Relaxed point defects in C8O15S (P1)

Each is one defect in a periodic cell, named by the atoms that it adds and removes. Nearby atoms may have rearranged, and its site needn't be the most stable one. Unless it was free, the lattice is the bulk crystal's, which may come from another functional.

N in place of one O atom (C32NO59S4, charge -1), loosely relaxed in r2SCAN+rVV10:
96
Lattice="-0.0233 -11.1128 -0.0989 11.5397 0.022 0.1163 0.1058 -5.4572 10.9423" pbc="T T T"
C 0.298 -10.983 0.005
C 3.044 -8.26 -0.031
C 2.961 -2.795 0.005
C 8.518 -8.281 0.124
C 8.443 -2.787 0.119
C 0.182 -5.528 0.228
O 1.119 -10.402 0.591
O 6.345 -10.429 0.623
O 2.42 -7.539 0.636
O 6.405 -4.822 0.649
O 2.275 -2.162 0.705
O 7.81 -7.661 0.816
O 7.85 -2.162 0.909
O 0.862 -4.982 1.006
O 9.005 -10.47 1.954
O 3.678 -10.229 2.033
O 9.131 -4.912 1.988
O 3.741 -4.762 2.019
O 5.119 -7.516 2.053
O 5.077 -1.995 2.12
N 10.671 -7.703 2.235
O 10.929 -2.482 2.187
C 8.366 -11.075 2.716
C 3.018 -10.928 2.696
C 5.718 -8.259 2.725
C 8.554 -5.623 2.711
C 3.148 -5.466 2.745
C 11.528 -8.344 2.774
C 0.236 -2.926 2.756
C 5.724 -2.705 2.786
O 0.857 -8.995 3.244
O 2.396 -11.665 3.353
O 6.318 -9.002 3.397
O 7.735 -11.701 3.48
O 7.934 -6.285 3.45
O 2.567 -6.162 3.473
O 6.372 -3.412 3.45
O 1.08 -3.336 3.451
S 10.836 -11.682 4.667
O 3.599 -8.915 4.721
S 10.993 -6.178 4.726
O 5.069 -11.694 4.837
O 9.005 -8.994 4.807
O 5.236 -6.18 4.812
O 3.717 -3.371 4.846
O 9.111 -3.339 4.794
C 3.028 -13.799 5.42
C 2.925 -8.25 5.406
C 8.5 -13.81 5.471
C 5.756 -11.008 5.484
C 0.248 -10.879 5.455
C 8.464 -8.26 5.53
C 5.86 -5.474 5.5
C 0.268 -5.375 5.638
O 2.371 -13.114 6.099
O 6.445 -10.328 6.137
O 2.288 -7.583 6.121
O 7.911 -13.159 6.243
O 0.957 -10.284 6.169
O 6.481 -4.767 6.192
O 7.917 -7.526 6.262
O 0.933 -4.76 6.389
O 5.137 -13.09 7.54
O 9.184 -10.366 7.508
O 3.778 -10.277 7.468
O 5.115 -7.509 7.537
O 10.991 -13.425 7.571
O 3.779 -4.735 7.561
O 9.164 -4.739 7.581
O 10.92 -7.893 7.67
C 0.269 -13.942 8.125
C 3.124 -10.98 8.135
C 5.808 -13.786 8.195
C 8.496 -11.006 8.199
C 0.238 -8.397 8.184
C 5.78 -8.197 8.206
C 3.116 -5.44 8.217
C 8.525 -5.431 8.268
O 6.483 -14.481 8.847
O 1.083 -14.429 8.807
O 2.476 -11.682 8.802
O 1.088 -8.877 8.826
O 7.818 -11.656 8.897
O 6.445 -8.883 8.876
O 2.461 -6.148 8.873
O 7.895 -6.129 8.965
O 3.784 -14.434 10.236
S 10.949 -11.631 10.196
O 3.757 -8.883 10.247
O 9.28 -14.354 10.322
O 5.161 -11.642 10.26
O 9.141 -8.849 10.259
O 5.126 -6.114 10.309
S 10.898 -6.096 10.369
C 5.835 -10.962 10.928
C 5.796 -5.44 10.989

N in place of one O atom (C32NO59S4, charge +1), loosely relaxed in r2SCAN+rVV10:
96
Lattice="-0.0233 -11.1128 -0.0989 11.5397 0.022 0.1163 0.1058 -5.4572 10.9423" pbc="T T T"
C 0.17 -10.891 0.137
C 2.918 -8.278 0.098
C 2.944 -2.723 0.058
C 0.222 -5.54 0.262
O 6.395 -10.435 0.625
O 7.67 -7.741 0.572
O 7.77 -2.088 0.598
O 6.397 -4.909 0.656
O 2.33 -7.582 0.83
O 0.947 -4.82 0.827
O 2.316 -2.038 0.767
O 0.85 -10.275 0.858
O 9.127 -10.132 1.941
O 9.035 -4.63 1.899
O 3.731 -10.414 2.077
O 5.027 -7.624 2.117
O 3.762 -4.82 2.084
O 5.104 -2.063 2.073
O 11.001 -2.291 2.163
C 8.512 -10.9 2.571
C 8.45 -5.382 2.568
C 3.08 -11.14 2.72
C 5.749 -8.291 2.747
C 5.79 -2.723 2.746
C 3.128 -5.447 2.833
C 0.103 -2.952 2.78
O 7.92 -11.676 3.215
O 7.917 -6.154 3.272
O 2.42 -11.852 3.369
O 6.474 -8.95 3.383
O 1.148 -8.835 3.412
O 6.478 -3.386 3.421
C 0.436 -7.929 3.493
O 0.73 -3.599 3.529
N 11.241 -6.907 3.552
O 2.49 -6.069 3.591
O 5.144 -11.709 4.722
S 10.862 -11.636 4.679
O 9.189 -3.325 4.701
O 9.074 -8.933 4.767
O 3.763 -3.311 4.828
S 10.447 -6.244 4.866
O 5.151 -6.079 4.852
O 3.892 -8.897 4.959
C 3.008 -13.822 5.414
C 5.823 -11.079 5.432
C 8.523 -2.691 5.425
C 0.281 -10.953 5.547
C 8.358 -8.384 5.51
C 3.108 -8.271 5.55
C 0.169 -5.536 5.531
C 5.89 -5.46 5.509
O 2.26 -13.242 6.098
O 7.85 -13.17 6.058
O 6.506 -10.45 6.14
O 2.298 -7.643 6.118
O 1.024 -5.034 6.094
O 7.684 -7.774 6.243
O 6.64 -4.845 6.162
O 1.007 -10.399 6.278
O 9.531 -5.045 7.163
O 5.029 -13.109 7.439
O 9.295 -10.308 7.479
O 10.896 -13.289 7.564
O 3.719 -10.351 7.588
O 11.087 -7.763 7.561
O 4.999 -7.572 7.589
O 3.793 -4.773 7.609
C 8.777 -5.515 7.935
C 0.168 -13.899 8.05
C 5.67 -13.781 8.147
C 8.609 -10.977 8.148
C 3.062 -11.062 8.244
C 0.195 -8.417 8.189
C 5.697 -8.235 8.25
C 3.14 -5.484 8.269
O 0.969 -14.508 8.644
O 8.041 -5.98 8.703
O 6.317 -14.454 8.847
O 7.934 -11.653 8.82
O 2.401 -11.771 8.894
O 0.836 -9.041 8.935
O 6.408 -8.89 8.904
O 2.468 -6.194 8.906
O 9.006 -14.435 9.96
O 9.191 -8.82 10.09
O 5.129 -11.676 10.236
O 3.609 -14.433 10.309
O 3.674 -8.869 10.294
O 5.18 -6.089 10.276
S 10.927 -6.029 10.346
S 10.895 -11.933 10.591
C 8.377 -13.828 10.736
C 8.527 -8.192 10.817
C 5.814 -11.02 10.916
C 5.849 -5.433 10.973

N in place of one O atom (C32NO59S4, atomic moments summing to 0.7 μB), loosely relaxed in r2SCAN+rVV10:
96
Lattice="-0.0233 -11.1128 -0.0989 11.5397 0.022 0.1163 0.1058 -5.4572 10.9423" pbc="T T T"
C 0.302 -10.98 -0.016
C 3.087 -8.302 -0.001
C 3.027 -2.708 0.046
C 8.551 -2.883 0.061
C 0.424 -5.495 0.315
O 6.413 -10.54 0.602
O 1.126 -10.415 0.578
O 7.539 -7.768 0.634
O 2.46 -7.611 0.7
O 6.433 -4.861 0.656
O 1.148 -4.682 0.738
O 2.394 -2.024 0.749
O 7.911 -2.214 0.777
N 10.417 -7.804 1.85
O 9.036 -10.447 1.947
O 3.771 -10.33 2.027
O 5.042 -7.541 2.138
O 9.091 -4.808 2.066
O 5.14 -2.012 2.13
O 3.833 -4.763 2.151
O 10.994 -2.378 2.173
C 11.368 -8.302 2.461
C 8.378 -11.084 2.671
C 3.079 -10.996 2.695
C 8.424 -5.496 2.732
C 5.701 -8.258 2.783
C 3.163 -5.456 2.814
C 0.256 -2.872 2.763
C 5.795 -2.71 2.8
O 0.635 -8.853 3.028
O 2.394 -11.665 3.364
O 7.734 -11.732 3.404
O 6.363 -8.971 3.431
O 7.767 -6.19 3.407
O 2.486 -6.145 3.468
O 1.051 -3.352 3.474
O 6.453 -3.407 3.47
S 10.842 -11.633 4.692
O 9.062 -8.911 4.695
S 10.9 -6.192 4.72
O 5.078 -11.645 4.818
O 3.564 -8.896 4.757
O 9.187 -3.29 4.79
O 5.121 -6.164 4.883
O 3.738 -3.317 4.885
C 3.026 -13.77 5.462
C 8.534 -13.792 5.463
C 5.781 -11.002 5.493
C 0.253 -10.871 5.503
C 8.48 -8.273 5.479
C 2.954 -8.213 5.485
C 5.802 -5.479 5.54
C 0.195 -5.384 5.605
O 2.339 -13.11 6.139
O 7.912 -13.166 6.232
O 6.487 -10.36 6.169
O 0.97 -10.278 6.213
O 2.346 -7.535 6.216
O 6.486 -4.797 6.197
O 7.902 -7.622 6.26
O 0.836 -4.751 6.357
O 5.084 -13.097 7.5
O 9.289 -10.389 7.526
O 3.742 -10.294 7.547
O 9.232 -4.737 7.502
O 10.949 -7.834 7.619
O 5.136 -7.581 7.564
O 3.743 -4.8 7.562
O 11.002 -13.184 7.694
C 0.264 -13.809 8.186
C 5.758 -13.793 8.153
C 3.059 -10.971 8.212
C 8.618 -11.035 8.231
C 0.145 -8.427 8.213
C 5.825 -8.244 8.235
C 3.089 -5.5 8.234
C 8.567 -5.404 8.193
O 6.435 -14.488 8.804
O 1.057 -14.403 8.812
O 7.949 -11.684 8.938
O 2.376 -11.646 8.877
O 0.867 -9.003 8.936
O 6.517 -8.905 8.906
O 2.435 -6.202 8.901
O 7.919 -6.08 8.895
O 9.118 -14.355 10.148
O 3.825 -14.448 10.239
O 5.135 -11.613 10.251
O 9.306 -8.998 10.283
O 3.76 -8.858 10.286
O 5.148 -6.172 10.28
S 10.871 -6.045 10.342
C 8.378 -13.8 10.866
S 11.11 -12.04 10.86
C 5.835 -10.967 10.928
C 5.843 -5.526 10.962
